Relaxed structures: Y3Si5 on Si(110), with segregated As

The contact is strained to fit the semiconductor's face, in one or more orientations, and the learned potential PET-MAD chose the terminations. DFT then relaxed each cell, with the semiconductor's middle held.

A periodic cell with two interfaces (As4Si142Y24), relaxed in r2SCAN:
170
Lattice="7.6929 0 0 0 10.8794 0 -1.3147 -3.6454 41.0052" pbc="T T T"
Si 1.923 2.72 0
Si 5.77 2.72 0
Si 0 4.08 0
Si 3.846 4.08 0
Si 1.923 8.159 0
Si 5.77 8.159 0
Si 0 9.519 0
Si 3.846 9.519 0
Si 0 0 1.923
Si 3.846 0 1.923
Si 1.923 1.36 1.923
Si 5.77 1.36 1.923
Si 0 5.44 1.923
Si 3.846 5.44 1.923
Si 1.923 6.8 1.923
Si 5.77 6.8 1.923
Si 1.923 2.72 3.846
Si 5.77 2.72 3.846
Si 0 4.08 3.846
Si 3.846 4.08 3.846
Si 1.923 8.159 3.846
Si 5.77 8.159 3.846
Si 0 9.519 3.846
Si 3.846 9.519 3.846
Si -0.004 -0.01 5.773
Si 3.841 -0.01 5.782
Si 1.92 1.363 5.772
Si 5.766 1.359 5.78
Si -0.003 5.432 5.784
Si 3.84 5.445 5.775
Si 1.915 6.799 5.777
Si 5.767 6.789 5.766
Si 1.935 2.752 7.676
Si 5.757 2.757 7.686
Si 0 4.099 7.736
Si 3.847 4.121 7.726
Si 1.904 8.114 7.734
Si 5.755 8.104 7.717
Si -0.025 9.479 7.68
Si 3.837 9.464 7.688
Si -0.019 0.051 9.51
Si 1.914 1.348 9.536
Si 3.824 -0.006 9.564
Si 5.735 1.36 9.571
Si -0.015 5.412 9.719
Si 3.841 5.391 9.737
Si 1.923 6.754 9.689
Si 5.763 6.787 9.695
Si 1.853 8.248 11.504
Si 5.886 8.326 11.485
Si 3.838 9.559 11.511
Si 0.068 9.808 11.55
Si 1.837 2.413 11.618
Si 5.727 2.615 11.563
Si 0.024 3.926 11.572
Si 3.718 3.911 11.611
Si 5.805 1.144 13.449
As 3.789 -0.101 13.648
As 6.308 7.223 13.64
Si 2.996 5.027 13.659
Si 0.649 8.491 13.67
Si 1.089 3.673 13.846
Y 0.911 0.623 13.962
Y 5.948 4.307 14.015
Y 3.456 7.876 14.11
Y 5.989 -1.21 15.658
Si 6.337 1.835 15.668
Y 3.408 2.436 15.673
Y 0.844 6.082 15.758
Si 1.293 9.106 15.807
Si 3.853 5.428 15.852
Si 0.571 3.145 16.121
Si 3.223 -0.45 16.533
Si 5.749 6.797 16.511
Si 5.209 1.001 17.627
Y 0.65 0.549 17.679
Y 5.844 4.091 17.682
Si 2.537 4.516 17.672
Y 3.246 7.731 17.714
Si 0.054 8.232 17.686
Si 3.116 -0.494 19.124
Si 0.568 3.138 19.138
Si 5.698 6.757 19.125
Si 6.356 1.788 19.619
Y 3.409 2.422 19.648
Si 3.795 5.378 19.569
Si 1.221 9.051 19.624
Y 5.996 -1.187 19.663
Y 0.861 6.061 19.688
Y 3.433 7.873 21.334
Si 3.787 -0.011 21.41
Y 0.848 0.634 21.371
Si 1.23 3.599 21.411
Y 5.983 4.236 21.359
Si 6.35 7.204 21.443
Si 3.141 4.954 21.845
Si 5.671 1.329 21.92
Si 0.571 8.567 21.927
Y 5.799 -1.334 23.309
Si 2.605 -0.849 23.337
Y 3.215 2.368 23.341
Y 0.712 5.899 23.336
Si 0.071 2.812 23.383
Si 5.101 6.323 23.353
Si 5.77 1.356 24.515
Si 0.61 8.609 24.522
Si 3.129 4.967 24.885
Si 3.846 0.039 25.207
Si 6.409 7.236 25.174
Si 1.212 3.642 25.34
Y 5.974 4.242 25.346
Y 3.406 7.896 25.277
Y 0.847 0.606 25.357
Y 6.016 -1.188 26.901
Y 3.473 2.427 27.044
Y 0.823 6.105 26.992
Si 3.657 5.462 27.166
Si 3.208 -0.575 27.342
As 1.177 -1.851 27.371
As 6.35 1.708 27.376
Si 5.555 6.834 27.361
Si 0.674 2.952 27.564
Si 4.387 4.22 29.396
Si 0.582 4.421 29.448
Si 2.572 5.732 29.436
Si 6.269 5.718 29.404
Si 4.405 -0.816 29.506
Si 0.748 -0.747 29.527
Si 6.394 0.485 29.503
Si 2.62 0.744 29.461
Si 0.619 -2.289 31.314
Si 4.467 -2.32 31.315
Si 2.531 7.215 31.289
Si 6.387 7.199 31.274
Si 6.371 1.799 31.448
Si 0.588 3.166 31.439
Si 2.526 1.857 31.502
Si 4.46 3.151 31.474
Si 0.604 -0.972 33.291
Si 4.445 -0.963 33.272
Si 2.517 0.401 33.328
Si 6.378 0.387 33.321
Si 0.605 4.561 33.322
Si 4.477 4.555 33.333
Si 2.542 5.901 33.271
Si 6.389 5.925 33.282
Si 0.612 -2.292 35.239
Si 4.453 -2.283 35.228
Si 2.534 1.788 35.235
Si 6.378 1.789 35.227
Si 0.61 3.157 35.225
Si 4.458 3.161 35.234
Si 2.535 7.23 35.224
Si 6.378 7.244 35.233
Si 0.609 -0.926 37.159
Si 4.455 -0.926 37.159
Si 2.532 0.434 37.159
Si 6.378 0.434 37.159
Si 0.609 4.514 37.159
Si 4.455 4.514 37.159
Si 2.532 5.874 37.159
Si 6.378 5.874 37.159
Si 0.609 -2.286 39.082
Si 4.455 -2.286 39.082
Si 2.532 1.794 39.082
Si 6.378 1.794 39.082
Si 0.609 3.154 39.082
Si 4.455 3.154 39.082
Si 2.532 7.234 39.082
Si 6.378 7.234 39.082
